Relaxed surfaces of Y4GeN3 (P63/mmc)

Miller indices refer to the conventional cell with roughly a = 3.5 Å, c = 25.7 Å. A slab's termination, or an adsorbate's site, needn't be the most stable one. Unless it was free, the lattice is the bulk crystal's, which may come from another functional.

A (21-30) slab (14 Ge, 42 N and 56 Y atoms), relaxed in RPBE with the first 58 atoms held:
112
Lattice="9.309 0 0 0 25.9651 0 0 0 25.2813" pbc="T T F"
Y 7.314 1.382 10.721
Ge 7.314 6.491 10.721
Y 7.314 11.6 10.721
N 7.314 15.894 10.721
N 7.314 23.053 10.721
N 0 2.912 11.105
N 0 10.071 11.105
Y 0 14.365 11.105
Ge 0 19.474 11.105
Y 0 24.583 11.105
N 1.995 0 11.489
Y 1.995 4.161 11.489
Y 1.995 8.821 11.489
N 1.995 12.983 11.489
Y 1.995 17.144 11.489
Y 1.995 21.804 11.489
Y 3.99 1.382 11.873
Ge 3.99 6.491 11.873
Y 3.99 11.6 11.873
N 3.99 15.894 11.873
N 3.99 23.053 11.873
N 5.984 2.912 12.257
N 5.984 10.071 12.257
Y 5.984 14.365 12.257
Ge 5.984 19.474 12.257
Y 5.984 24.583 12.257
N 7.979 0 12.641
Y 7.979 4.161 12.641
Y 7.979 8.821 12.641
N 7.979 12.983 12.641
Y 7.979 17.144 12.641
Y 7.979 21.804 12.641
Y 0.665 1.382 13.025
Ge 0.665 6.491 13.025
Y 0.665 11.6 13.025
N 0.665 15.894 13.025
N 0.665 23.053 13.025
N 2.66 2.912 13.408
N 2.66 10.071 13.408
Y 2.66 14.365 13.408
Ge 2.66 19.474 13.408
Y 2.66 24.583 13.408
N 4.654 0 13.792
Y 4.654 4.161 13.792
Y 4.654 8.821 13.792
N 4.654 12.983 13.792
Y 4.654 17.144 13.792
Y 4.654 21.804 13.792
Y 6.649 1.382 14.176
Ge 6.649 6.491 14.176
Y 6.649 11.6 14.176
N 6.649 15.894 14.176
N 6.649 23.053 14.176
N 8.644 2.912 14.56
N 8.644 10.071 14.56
Y 8.644 14.365 14.56
Ge 8.644 19.474 14.56
Y 8.644 24.583 14.56
Y 2.821 16.923 8.037
Y 2.821 22.024 8.037
Ge 1.137 19.474 8.214
N 4.625 15.735 8.655
N 4.625 23.212 8.655
Y 6.599 14.317 8.982
Y 6.599 24.631 8.982
Y 8.808 17.188 9.188
Y 8.808 21.76 9.188
N 8.594 0.093 9.446
N 8.594 12.89 9.446
Ge 3.503 19.474 9.352
N 1.468 15.984 9.599
N 1.468 22.964 9.599
Y 1.164 1.499 9.762
Y 1.164 11.484 9.762
Ge 7.041 19.474 9.774
Y 3.408 14.441 10.1
Y 3.408 24.507 10.1
N 3.293 2.943 10.214
N 3.293 10.04 10.214
Y 5.136 4.208 10.347
Y 5.136 8.775 10.347
Y 5.35 17.185 10.263
Y 5.35 21.763 10.263
N 5.409 13.107 10.401
N 5.409 25.841 10.401
N 1.24 0.124 14.88
N 1.24 12.859 14.88
Y 1.513 17.19 14.935
Y 1.513 21.757 14.935
Y 1.3 4.202 15.018
Y 1.3 8.78 15.018
N 3.356 15.926 15.067
N 3.356 23.022 15.067
Y 3.241 1.458 15.182
Y 3.241 11.524 15.182
Ge 8.918 6.491 15.508
Y 5.485 14.481 15.52
Y 5.485 24.467 15.52
N 5.181 3.001 15.682
N 5.181 9.981 15.682
N 7.364 13.075 15.835
N 7.364 25.872 15.835
Ge 3.146 6.491 15.929
Y 7.15 4.205 16.093
Y 7.15 8.777 16.093
Y 0.05 1.334 16.299
Y 0.05 11.648 16.299
N 2.025 2.753 16.626
N 2.025 10.23 16.626
Ge 5.513 6.491 17.067
Y 3.828 3.941 17.244
Y 3.828 9.042 17.244

A (21-30) slab with H added as an adsorbate (14 Ge, 1 H, 42 N and 56 Y atoms), relaxed in RPBE with the first 80 atoms held:
113
Lattice="9.309 0 0 0 25.9651 0 0 0 25.2813" pbc="T T F"
Y 2.821 16.923 6.787
Y 2.821 22.024 6.787
Ge 1.137 19.474 6.964
N 4.625 15.735 7.405
N 4.625 23.212 7.405
Y 6.599 14.317 7.732
Y 6.599 24.631 7.732
Y 8.808 17.188 7.938
Y 8.808 21.76 7.938
Ge 3.503 19.474 8.102
N 8.594 0.093 8.196
N 8.594 12.89 8.196
N 1.468 15.984 8.349
N 1.468 22.964 8.349
Y 1.164 1.499 8.512
Y 1.164 11.484 8.512
Ge 7.041 19.474 8.524
Y 3.408 14.441 8.85
Y 3.408 24.507 8.85
N 3.293 2.943 8.964
N 3.293 10.04 8.964
Y 5.35 17.185 9.013
Y 5.35 21.763 9.013
Y 5.136 4.208 9.097
Y 5.136 8.775 9.097
N 5.409 13.107 9.151
N 5.409 25.841 9.151
Y 7.314 1.382 9.471
Ge 7.314 6.491 9.471
Y 7.314 11.6 9.471
N 7.314 15.894 9.471
N 7.314 23.053 9.471
N 0 2.912 9.855
N 0 10.071 9.855
Y 0 14.365 9.855
Ge 0 19.474 9.855
Y 0 24.583 9.855
N 1.995 0 10.239
Y 1.995 4.161 10.239
Y 1.995 8.821 10.239
N 1.995 12.983 10.239
Y 1.995 17.144 10.239
Y 1.995 21.804 10.239
Y 3.99 1.382 10.623
Ge 3.99 6.491 10.623
Y 3.99 11.6 10.623
N 3.99 15.894 10.623
N 3.99 23.053 10.623
N 5.984 2.912 11.007
N 5.984 10.071 11.007
Y 5.984 14.365 11.007
Ge 5.984 19.474 11.007
Y 5.984 24.583 11.007
N 7.979 0 11.391
Y 7.979 4.161 11.391
Y 7.979 8.821 11.391
N 7.979 12.983 11.391
Y 7.979 17.144 11.391
Y 7.979 21.804 11.391
Y 0.665 1.382 11.775
Ge 0.665 6.491 11.775
Y 0.665 11.6 11.775
N 0.665 15.894 11.775
N 0.665 23.053 11.775
N 2.66 2.912 12.158
N 2.66 10.071 12.158
Y 2.66 14.365 12.158
Ge 2.66 19.474 12.158
Y 2.66 24.583 12.158
N 4.654 0 12.542
Y 4.654 4.161 12.542
Y 4.654 8.821 12.542
N 4.654 12.983 12.542
Y 4.654 17.144 12.542
Y 4.654 21.804 12.542
Y 6.649 1.382 12.926
Ge 6.649 6.491 12.926
Y 6.649 11.6 12.926
N 6.649 15.894 12.926
N 6.649 23.053 12.926
Ge 0.013 19.472 12.71
Y 8.618 14.347 13.192
Y 8.643 24.628 13.207
N 8.579 2.835 13.411
N 8.579 10.163 13.471
N 1.243 0.109 13.583
N 1.241 12.879 13.602
Y 1.552 17.123 13.68
Y 1.547 21.822 13.677
Y 1.273 4.175 13.78
Y 1.267 8.814 13.796
N 3.403 15.884 13.829
N 3.395 23.059 13.823
Y 3.218 1.443 13.944
Y 3.242 11.529 13.935
Ge 8.9 6.488 14.239
Y 5.488 14.483 14.274
Y 5.499 24.464 14.273
N 5.16 2.997 14.429
N 5.163 9.989 14.435
N 7.349 25.853 14.548
N 7.373 13.095 14.573
Ge 3.111 6.496 14.691
Y 7.128 8.786 14.849
Y 7.172 4.113 14.954
Y 9.27 1.351 15.118
Y 0.035 11.726 15.056
N 2.041 2.759 15.363
N 2.022 10.252 15.392
Ge 5.494 6.496 15.791
Y 3.806 3.944 15.986
Y 3.806 9.038 15.997
H 8.09 2.795 16.401

A (21-30) slab with OH added as an adsorbate (14 Ge, 1 H, 42 N, 1 O and 56 Y atoms), relaxed in RPBE with the first 80 atoms held:
114
Lattice="9.309 0 0 0 25.9651 0 0 0 25.2813" pbc="T T F"
Y 2.821 16.923 6.787
Y 2.821 22.024 6.787
Ge 1.137 19.474 6.964
N 4.625 15.735 7.405
N 4.625 23.212 7.405
Y 6.599 14.317 7.732
Y 6.599 24.631 7.732
Y 8.808 17.188 7.938
Y 8.808 21.76 7.938
Ge 3.503 19.474 8.102
N 8.594 0.093 8.196
N 8.594 12.89 8.196
N 1.468 15.984 8.349
N 1.468 22.964 8.349
Y 1.164 1.499 8.512
Y 1.164 11.484 8.512
Ge 7.041 19.474 8.524
Y 3.408 14.441 8.85
Y 3.408 24.507 8.85
N 3.293 2.943 8.964
N 3.293 10.04 8.964
Y 5.35 17.185 9.013
Y 5.35 21.763 9.013
Y 5.136 4.208 9.097
Y 5.136 8.775 9.097
N 5.409 13.107 9.151
N 5.409 25.841 9.151
Y 7.314 1.382 9.471
Ge 7.314 6.491 9.471
Y 7.314 11.6 9.471
N 7.314 15.894 9.471
N 7.314 23.053 9.471
N 0 2.912 9.855
N 0 10.071 9.855
Y 0 14.365 9.855
Ge 0 19.474 9.855
Y 0 24.583 9.855
N 1.995 0 10.239
Y 1.995 4.161 10.239
Y 1.995 8.821 10.239
N 1.995 12.983 10.239
Y 1.995 17.144 10.239
Y 1.995 21.804 10.239
Y 3.99 1.382 10.623
Ge 3.99 6.491 10.623
Y 3.99 11.6 10.623
N 3.99 15.894 10.623
N 3.99 23.053 10.623
N 5.984 2.912 11.007
N 5.984 10.071 11.007
Y 5.984 14.365 11.007
Ge 5.984 19.474 11.007
Y 5.984 24.583 11.007
N 7.979 0 11.391
Y 7.979 4.161 11.391
Y 7.979 8.821 11.391
N 7.979 12.983 11.391
Y 7.979 17.144 11.391
Y 7.979 21.804 11.391
Y 0.665 1.382 11.775
Ge 0.665 6.491 11.775
Y 0.665 11.6 11.775
N 0.665 15.894 11.775
N 0.665 23.053 11.775
N 2.66 2.912 12.158
N 2.66 10.071 12.158
Y 2.66 14.365 12.158
Ge 2.66 19.474 12.158
Y 2.66 24.583 12.158
N 4.654 0 12.542
Y 4.654 4.161 12.542
Y 4.654 8.821 12.542
N 4.654 12.983 12.542
Y 4.654 17.144 12.542
Y 4.654 21.804 12.542
Y 6.649 1.382 12.926
Ge 6.649 6.491 12.926
Y 6.649 11.6 12.926
N 6.649 15.894 12.926
N 6.649 23.053 12.926
Ge 0.014 19.473 12.709
Y 8.618 14.347 13.192
Y 8.644 24.628 13.207
N 8.577 2.831 13.404
N 8.58 10.161 13.469
N 1.248 0.106 13.581
N 1.241 12.878 13.602
Y 1.552 17.123 13.68
Y 1.548 21.823 13.677
Y 1.278 4.176 13.775
Y 1.269 8.811 13.795
N 3.403 15.884 13.829
N 3.398 23.06 13.824
Y 3.217 1.441 13.949
Y 3.24 11.53 13.935
Ge 8.897 6.487 14.245
Y 5.488 14.482 14.274
Y 5.497 24.464 14.271
N 5.16 2.988 14.427
N 5.163 9.992 14.433
N 7.35 25.859 14.548
N 7.373 13.094 14.572
Ge 3.116 6.495 14.68
Y 7.128 8.789 14.85
Y 7.181 4.111 14.974
Y 9.26 1.352 15.121
Y 0.035 11.724 15.056
N 2.046 2.769 15.37
N 2.023 10.25 15.391
Ge 5.492 6.501 15.78
Y 3.819 3.946 15.981
Y 3.809 9.038 15.995
O 8.16 2.859 16.576
H 8.766 3.318 17.178

A (21-30) slab (14 Ge, 42 N and 56 Y atoms), relaxed in RPBE with the first 80 atoms held:
112
Lattice="9.309 0 0 0 25.9651 0 0 0 25.2813" pbc="T T F"
Y 2.821 16.923 6.787
Y 2.821 22.024 6.787
Ge 1.137 19.474 6.964
N 4.625 15.735 7.405
N 4.625 23.212 7.405
Y 6.599 14.317 7.732
Y 6.599 24.631 7.732
Y 8.808 17.188 7.938
Y 8.808 21.76 7.938
Ge 3.503 19.474 8.102
N 8.594 0.093 8.196
N 8.594 12.89 8.196
N 1.468 15.984 8.349
N 1.468 22.964 8.349
Y 1.164 1.499 8.512
Y 1.164 11.484 8.512
Ge 7.041 19.474 8.524
Y 3.408 14.441 8.85
Y 3.408 24.507 8.85
N 3.293 2.943 8.964
N 3.293 10.04 8.964
Y 5.35 17.185 9.013
Y 5.35 21.763 9.013
Y 5.136 4.208 9.097
Y 5.136 8.775 9.097
N 5.409 13.107 9.151
N 5.409 25.841 9.151
Y 7.314 1.382 9.471
Ge 7.314 6.491 9.471
Y 7.314 11.6 9.471
N 7.314 15.894 9.471
N 7.314 23.053 9.471
N 0 2.912 9.855
N 0 10.071 9.855
Y 0 14.365 9.855
Ge 0 19.474 9.855
Y 0 24.583 9.855
N 1.995 0 10.239
Y 1.995 4.161 10.239
Y 1.995 8.821 10.239
N 1.995 12.983 10.239
Y 1.995 17.144 10.239
Y 1.995 21.804 10.239
Y 3.99 1.382 10.623
Ge 3.99 6.491 10.623
Y 3.99 11.6 10.623
N 3.99 15.894 10.623
N 3.99 23.053 10.623
N 5.984 2.912 11.007
N 5.984 10.071 11.007
Y 5.984 14.365 11.007
Ge 5.984 19.474 11.007
Y 5.984 24.583 11.007
N 7.979 0 11.391
Y 7.979 4.161 11.391
Y 7.979 8.821 11.391
N 7.979 12.983 11.391
Y 7.979 17.144 11.391
Y 7.979 21.804 11.391
Y 0.665 1.382 11.775
Ge 0.665 6.491 11.775
Y 0.665 11.6 11.775
N 0.665 15.894 11.775
N 0.665 23.053 11.775
N 2.66 2.912 12.158
N 2.66 10.071 12.158
Y 2.66 14.365 12.158
Ge 2.66 19.474 12.158
Y 2.66 24.583 12.158
N 4.654 0 12.542
Y 4.654 4.161 12.542
Y 4.654 8.821 12.542
N 4.654 12.983 12.542
Y 4.654 17.144 12.542
Y 4.654 21.804 12.542
Y 6.649 1.382 12.926
Ge 6.649 6.491 12.926
Y 6.649 11.6 12.926
N 6.649 15.894 12.926
N 6.649 23.053 12.926
Ge 0.013 19.474 12.712
Y 8.619 14.346 13.192
Y 8.619 24.601 13.191
N 8.576 2.824 13.471
N 8.575 10.158 13.471
N 1.24 0.106 13.602
N 1.24 12.877 13.602
Y 1.551 17.123 13.68
Y 1.551 21.824 13.68
Y 1.271 4.169 13.8
Y 1.271 8.814 13.798
N 3.402 15.885 13.829
N 3.403 23.064 13.829
Y 3.238 1.449 13.936
Y 3.238 11.533 13.935
Ge 8.911 6.492 14.248
Y 5.489 14.482 14.275
Y 5.49 24.466 14.275
N 5.167 2.998 14.436
N 5.165 9.984 14.436
N 7.373 13.095 14.57
N 7.373 25.852 14.57
Ge 3.094 6.491 14.716
Y 7.127 4.196 14.864
Y 7.127 8.788 14.863
Y 0.03 1.258 15.061
Y 0.03 11.723 15.06
N 2.025 2.729 15.391
N 2.023 10.254 15.39
Ge 5.48 6.492 15.816
Y 3.808 3.932 16.005
Y 3.807 9.049 16.003

A (10-12) slab (6 Ge, 18 N and 24 Y atoms), relaxed in RPBE with the first 34 atoms held:
48
Lattice="3.5185 0 0 0 26.6707 0 0 0 29.0676" pbc="T T F"
Y 1.759 12.824 10.894
N 0 11.247 11.567
N 1.759 24.582 11.567
N 0 21.515 11.891
Ge 1.759 17.798 12.062
Y 1.759 9.669 12.24
Y 0 15.298 12.518
N 0 7.948 12.88
Y 0 25.696 12.872
N 1.759 13.849 13.221
Y 1.759 22.772 13.229
Y 1.759 6.499 13.583
Y 0 19.835 13.583
Y 0 12.128 13.861
Ge 0 3.999 14.039
N 1.759 0.282 14.21
N 1.759 10.55 14.534
N 0 23.886 14.534
N 1.759 20.819 14.857
Ge 0 17.102 15.028
Y 0 8.973 15.207
Y 0 1.266 15.485
Y 1.759 14.602 15.485
N 1.759 7.252 15.846
Y 1.759 24.999 15.838
N 0 13.153 16.188
Y 0 22.076 16.196
Y 0 5.803 16.549
Y 1.759 11.432 16.827
Ge 1.759 3.302 17.006
N 0 26.256 17.177
N 0 9.854 17.5
N 1.759 23.189 17.5
Y 1.759 8.276 18.173
Y 0 21.282 7.795
N 1.759 22.141 8.925
Ge 0 18.472 8.965
Y 1.759 16.037 9.574
N 0 14.572 10.264
Y 0 23.411 10.394
Y 1.759 20.428 10.625
Y 1.759 0.672 18.443
Y 0 24.361 18.673
N 0 6.528 18.803
Y 1.759 5.063 19.494
Ge 0 2.629 20.102
N 1.759 25.631 20.143
Y 0 26.49 21.273

A (10-12) slab (6 Ge, 18 N and 24 Y atoms), relaxed in RPBE with the first 40 atoms held:
48
Lattice="3.5185 0 0 0 26.6707 0 0 0 29.0676" pbc="T T F"
Y 0 21.282 6.545
Ge 0 18.472 7.715
N 1.759 22.141 7.675
Y 1.759 16.037 8.324
N 0 14.572 9.014
Y 0 23.411 9.144
Y 1.759 20.428 9.375
Y 1.759 12.824 9.644
N 0 11.247 10.317
N 1.759 24.582 10.317
N 0 21.515 10.641
Ge 1.759 17.798 10.812
Y 1.759 9.669 10.99
Y 0 15.298 11.268
N 0 7.948 11.63
Y 0 25.696 11.622
N 1.759 13.849 11.971
Y 1.759 22.772 11.979
Y 1.759 6.499 12.333
Y 0 19.835 12.333
Y 0 12.128 12.611
Ge 0 3.999 12.789
N 1.759 0.282 12.96
N 1.759 10.55 13.284
N 0 23.886 13.284
N 1.759 20.819 13.607
Ge 0 17.102 13.778
Y 0 8.973 13.957
Y 0 1.266 14.235
Y 1.759 14.602 14.235
N 1.759 7.252 14.596
Y 1.759 24.999 14.588
N 0 13.153 14.938
Y 0 22.076 14.946
Y 0 5.803 15.299
Y 1.759 11.432 15.577
Ge 1.759 3.302 15.756
N 0 26.256 15.927
N 0 9.854 16.25
N 1.759 23.189 16.25
Y 1.759 8.268 16.829
Y 1.759 0.673 17.191
Y 0 24.362 17.423
N 0 6.513 17.527
Y 1.759 5.081 18.236
Ge 0 2.633 18.844
N 1.759 25.632 18.893
Y 0 26.495 20.021

A (10-12) slab with H added as an adsorbate (12 Ge, 1 H, 36 N and 48 Y atoms), relaxed in RPBE with the first 80 atoms held:
97
Lattice="7.0369 0 0 0 26.6707 0 0 0 29.0676" pbc="T T F"
Y 0 21.282 6.545
Y 3.518 21.282 6.545
Ge 0 18.472 7.715
Ge 3.518 18.472 7.715
N 1.759 22.141 7.675
N 5.278 22.141 7.675
Y 1.759 16.037 8.324
Y 5.278 16.037 8.324
N 0 14.572 9.014
N 3.518 14.572 9.014
Y 0 23.411 9.144
Y 3.518 23.411 9.144
Y 1.759 20.428 9.375
Y 5.278 20.428 9.375
Y 1.759 12.824 9.644
Y 5.278 12.824 9.644
N 0 11.247 10.317
N 3.518 11.247 10.317
N 1.759 24.582 10.317
N 5.278 24.582 10.317
N 0 21.515 10.641
N 3.518 21.515 10.641
Ge 1.759 17.798 10.812
Ge 5.278 17.798 10.812
Y 1.759 9.669 10.99
Y 5.278 9.669 10.99
Y 0 15.298 11.268
Y 3.518 15.298 11.268
N 0 7.948 11.63
N 3.518 7.948 11.63
Y 0 25.696 11.622
Y 3.518 25.696 11.622
N 1.759 13.849 11.971
N 5.278 13.849 11.971
Y 1.759 22.772 11.979
Y 5.278 22.772 11.979
Y 1.759 6.499 12.333
Y 5.278 6.499 12.333
Y 0 19.835 12.333
Y 3.518 19.835 12.333
Y 0 12.128 12.611
Y 3.518 12.128 12.611
Ge 0 3.999 12.789
Ge 3.518 3.999 12.789
N 1.759 0.282 12.96
N 5.278 0.282 12.96
N 1.759 10.55 13.284
N 5.278 10.55 13.284
N 0 23.886 13.284
N 3.518 23.886 13.284
N 1.759 20.819 13.607
N 5.278 20.819 13.607
Ge 0 17.102 13.778
Ge 3.518 17.102 13.778
Y 0 8.973 13.957
Y 3.518 8.973 13.957
Y 0 1.266 14.235
Y 3.518 1.266 14.235
Y 1.759 14.602 14.235
Y 5.278 14.602 14.235
N 1.759 7.252 14.596
N 5.278 7.252 14.596
Y 1.759 24.999 14.588
Y 5.278 24.999 14.588
N 0 13.153 14.938
N 3.518 13.153 14.938
Y 0 22.076 14.946
Y 3.518 22.076 14.946
Y 0 5.803 15.299
Y 3.518 5.803 15.299
Y 1.759 11.432 15.577
Y 5.278 11.432 15.577
Ge 1.759 3.302 15.756
Ge 5.278 3.302 15.756
N 0 26.256 15.927
N 3.518 26.256 15.927
N 0 9.854 16.25
N 3.518 9.854 16.25
N 1.759 23.189 16.25
N 5.278 23.189 16.25
Y 1.759 8.275 16.821
Y 5.278 8.263 16.828
Y 1.759 0.662 17.157
Y 5.278 0.664 17.231
Y 0.001 24.369 17.432
Y 3.517 24.369 17.432
N 3.525 6.507 17.533
N 7.03 6.507 17.533
Y 1.759 5.104 18.238
Y 5.278 5.064 18.234
N 1.759 25.612 18.788
Ge 0.068 2.632 18.878
Ge 3.451 2.632 18.878
N 5.278 25.618 18.943
Y 0.102 26.504 20.043
Y 3.417 26.504 20.043
H 1.759 26.307 21.568

A (10-12) slab with H added as an adsorbate (12 Ge, 1 H, 36 N and 48 Y atoms), relaxed in RPBE with the first 80 atoms held:
97
Lattice="7.0369 0 0 0 26.6707 0 0 0 29.0676" pbc="T T F"
Y 0 21.282 6.545
Y 3.518 21.282 6.545
Ge 0 18.472 7.715
Ge 3.518 18.472 7.715
N 1.759 22.141 7.675
N 5.278 22.141 7.675
Y 1.759 16.037 8.324
Y 5.278 16.037 8.324
N 0 14.572 9.014
N 3.518 14.572 9.014
Y 0 23.411 9.144
Y 3.518 23.411 9.144
Y 1.759 20.428 9.375
Y 5.278 20.428 9.375
Y 1.759 12.824 9.644
Y 5.278 12.824 9.644
N 0 11.247 10.317
N 3.518 11.247 10.317
N 1.759 24.582 10.317
N 5.278 24.582 10.317
N 0 21.515 10.641
N 3.518 21.515 10.641
Ge 1.759 17.798 10.812
Ge 5.278 17.798 10.812
Y 1.759 9.669 10.99
Y 5.278 9.669 10.99
Y 0 15.298 11.268
Y 3.518 15.298 11.268
N 0 7.948 11.63
N 3.518 7.948 11.63
Y 0 25.696 11.622
Y 3.518 25.696 11.622
N 1.759 13.849 11.971
N 5.278 13.849 11.971
Y 1.759 22.772 11.979
Y 5.278 22.772 11.979
Y 1.759 6.499 12.333
Y 5.278 6.499 12.333
Y 0 19.835 12.333
Y 3.518 19.835 12.333
Y 0 12.128 12.611
Y 3.518 12.128 12.611
Ge 0 3.999 12.789
Ge 3.518 3.999 12.789
N 1.759 0.282 12.96
N 5.278 0.282 12.96
N 1.759 10.55 13.284
N 5.278 10.55 13.284
N 0 23.886 13.284
N 3.518 23.886 13.284
N 1.759 20.819 13.607
N 5.278 20.819 13.607
Ge 0 17.102 13.778
Ge 3.518 17.102 13.778
Y 0 8.973 13.957
Y 3.518 8.973 13.957
Y 0 1.266 14.235
Y 3.518 1.266 14.235
Y 1.759 14.602 14.235
Y 5.278 14.602 14.235
N 1.759 7.252 14.596
N 5.278 7.252 14.596
Y 1.759 24.999 14.588
Y 5.278 24.999 14.588
N 0 13.153 14.938
N 3.518 13.153 14.938
Y 0 22.076 14.946
Y 3.518 22.076 14.946
Y 0 5.803 15.299
Y 3.518 5.803 15.299
Y 1.759 11.432 15.577
Y 5.278 11.432 15.577
Ge 1.759 3.302 15.756
Ge 5.278 3.302 15.756
N 0 26.256 15.927
N 3.518 26.256 15.927
N 0 9.854 16.25
N 3.518 9.854 16.25
N 1.759 23.189 16.25
N 5.278 23.189 16.25
Y 1.759 8.271 16.824
Y 5.277 8.271 16.824
Y 1.775 0.668 17.189
Y 5.262 0.668 17.189
Y 0 24.36 17.424
Y 3.518 24.361 17.425
N 0 6.509 17.532
N 3.518 6.512 17.53
Y 1.762 5.089 18.234
Y 5.275 5.089 18.234
Ge 0 2.684 18.7
N 1.783 25.617 18.882
N 5.254 25.617 18.882
Ge 3.518 2.581 19.025
Y 0 26.537 20.006
Y 3.518 26.45 20.034
H 0 26.108 22.043

A (10-12) slab with OH added as an adsorbate (12 Ge, 1 H, 36 N, 1 O and 48 Y atoms), relaxed in RPBE with the first 80 atoms held:
98
Lattice="7.0369 0 0 0 26.6707 0 0 0 29.0676" pbc="T T F"
Y 0 21.282 6.545
Y 3.518 21.282 6.545
Ge 0 18.472 7.715
Ge 3.518 18.472 7.715
N 1.759 22.141 7.675
N 5.278 22.141 7.675
Y 1.759 16.037 8.324
Y 5.278 16.037 8.324
N 0 14.572 9.014
N 3.518 14.572 9.014
Y 0 23.411 9.144
Y 3.518 23.411 9.144
Y 1.759 20.428 9.375
Y 5.278 20.428 9.375
Y 1.759 12.824 9.644
Y 5.278 12.824 9.644
N 0 11.247 10.317
N 3.518 11.247 10.317
N 1.759 24.582 10.317
N 5.278 24.582 10.317
N 0 21.515 10.641
N 3.518 21.515 10.641
Ge 1.759 17.798 10.812
Ge 5.278 17.798 10.812
Y 1.759 9.669 10.99
Y 5.278 9.669 10.99
Y 0 15.298 11.268
Y 3.518 15.298 11.268
N 0 7.948 11.63
N 3.518 7.948 11.63
Y 0 25.696 11.622
Y 3.518 25.696 11.622
N 1.759 13.849 11.971
N 5.278 13.849 11.971
Y 1.759 22.772 11.979
Y 5.278 22.772 11.979
Y 1.759 6.499 12.333
Y 5.278 6.499 12.333
Y 0 19.835 12.333
Y 3.518 19.835 12.333
Y 0 12.128 12.611
Y 3.518 12.128 12.611
Ge 0 3.999 12.789
Ge 3.518 3.999 12.789
N 1.759 0.282 12.96
N 5.278 0.282 12.96
N 1.759 10.55 13.284
N 5.278 10.55 13.284
N 0 23.886 13.284
N 3.518 23.886 13.284
N 1.759 20.819 13.607
N 5.278 20.819 13.607
Ge 0 17.102 13.778
Ge 3.518 17.102 13.778
Y 0 8.973 13.957
Y 3.518 8.973 13.957
Y 0 1.266 14.235
Y 3.518 1.266 14.235
Y 1.759 14.602 14.235
Y 5.278 14.602 14.235
N 1.759 7.252 14.596
N 5.278 7.252 14.596
Y 1.759 24.999 14.588
Y 5.278 24.999 14.588
N 0 13.153 14.938
N 3.518 13.153 14.938
Y 0 22.076 14.946
Y 3.518 22.076 14.946
Y 0 5.803 15.299
Y 3.518 5.803 15.299
Y 1.759 11.432 15.577
Y 5.278 11.432 15.577
Ge 1.759 3.302 15.756
Ge 5.278 3.302 15.756
N 0 26.256 15.927
N 3.518 26.256 15.927
N 0 9.854 16.25
N 3.518 9.854 16.25
N 1.759 23.189 16.25
N 5.278 23.189 16.25
Y 1.759 8.269 16.824
Y 5.278 8.269 16.823
Y 1.759 0.65 17.228
Y 5.278 0.676 17.162
Y 0.001 24.366 17.431
Y 3.517 24.366 17.431
N 0.002 6.507 17.532
N 3.516 6.507 17.532
Y 1.759 5.083 18.239
Y 5.278 5.083 18.229
N 5.278 25.629 18.789
Ge 3.525 2.633 18.877
Ge 7.03 2.633 18.877
N 1.759 25.604 18.921
Y 3.613 26.491 20.057
Y 6.942 26.491 20.057
O 5.278 26.426 21.673
H 5.278 0.215 22.524

A (10-12) slab with OH added as an adsorbate (12 Ge, 1 H, 36 N, 1 O and 48 Y atoms), relaxed in RPBE with the first 80 atoms held:
98
Lattice="7.0369 0 0 0 26.6707 0 0 0 29.0676" pbc="T T F"
Y 0 21.282 6.545
Y 3.518 21.282 6.545
Ge 0 18.472 7.715
Ge 3.518 18.472 7.715
N 1.759 22.141 7.675
N 5.278 22.141 7.675
Y 1.759 16.037 8.324
Y 5.278 16.037 8.324
N 0 14.572 9.014
N 3.518 14.572 9.014
Y 0 23.411 9.144
Y 3.518 23.411 9.144
Y 1.759 20.428 9.375
Y 5.278 20.428 9.375
Y 1.759 12.824 9.644
Y 5.278 12.824 9.644
N 0 11.247 10.317
N 3.518 11.247 10.317
N 1.759 24.582 10.317
N 5.278 24.582 10.317
N 0 21.515 10.641
N 3.518 21.515 10.641
Ge 1.759 17.798 10.812
Ge 5.278 17.798 10.812
Y 1.759 9.669 10.99
Y 5.278 9.669 10.99
Y 0 15.298 11.268
Y 3.518 15.298 11.268
N 0 7.948 11.63
N 3.518 7.948 11.63
Y 0 25.696 11.622
Y 3.518 25.696 11.622
N 1.759 13.849 11.971
N 5.278 13.849 11.971
Y 1.759 22.772 11.979
Y 5.278 22.772 11.979
Y 1.759 6.499 12.333
Y 5.278 6.499 12.333
Y 0 19.835 12.333
Y 3.518 19.835 12.333
Y 0 12.128 12.611
Y 3.518 12.128 12.611
Ge 0 3.999 12.789
Ge 3.518 3.999 12.789
N 1.759 0.282 12.96
N 5.278 0.282 12.96
N 1.759 10.55 13.284
N 5.278 10.55 13.284
N 0 23.886 13.284
N 3.518 23.886 13.284
N 1.759 20.819 13.607
N 5.278 20.819 13.607
Ge 0 17.102 13.778
Ge 3.518 17.102 13.778
Y 0 8.973 13.957
Y 3.518 8.973 13.957
Y 0 1.266 14.235
Y 3.518 1.266 14.235
Y 1.759 14.602 14.235
Y 5.278 14.602 14.235
N 1.759 7.252 14.596
N 5.278 7.252 14.596
Y 1.759 24.999 14.588
Y 5.278 24.999 14.588
N 0 13.153 14.938
N 3.518 13.153 14.938
Y 0 22.076 14.946
Y 3.518 22.076 14.946
Y 0 5.803 15.299
Y 3.518 5.803 15.299
Y 1.759 11.432 15.577
Y 5.278 11.432 15.577
Ge 1.759 3.302 15.756
Ge 5.278 3.302 15.756
N 0 26.256 15.927
N 3.518 26.256 15.927
N 0 9.854 16.25
N 3.518 9.854 16.25
N 1.759 23.189 16.25
N 5.278 23.189 16.25
Y 1.759 8.27 16.823
Y 5.278 8.27 16.823
Y 1.773 0.665 17.19
Y 5.264 0.665 17.19
Y 0 24.362 17.425
Y 3.518 24.363 17.427
N 0 6.511 17.532
N 3.518 6.513 17.531
Y 1.761 5.09 18.234
Y 5.276 5.09 18.234
Ge 0 2.685 18.69
N 1.796 25.615 18.872
N 5.241 25.615 18.872
Ge 3.518 2.585 19.012
Y 0 26.536 20.043
Y 3.518 26.451 20.023
O 0 26.253 22.106
H 0 26.165 23.065
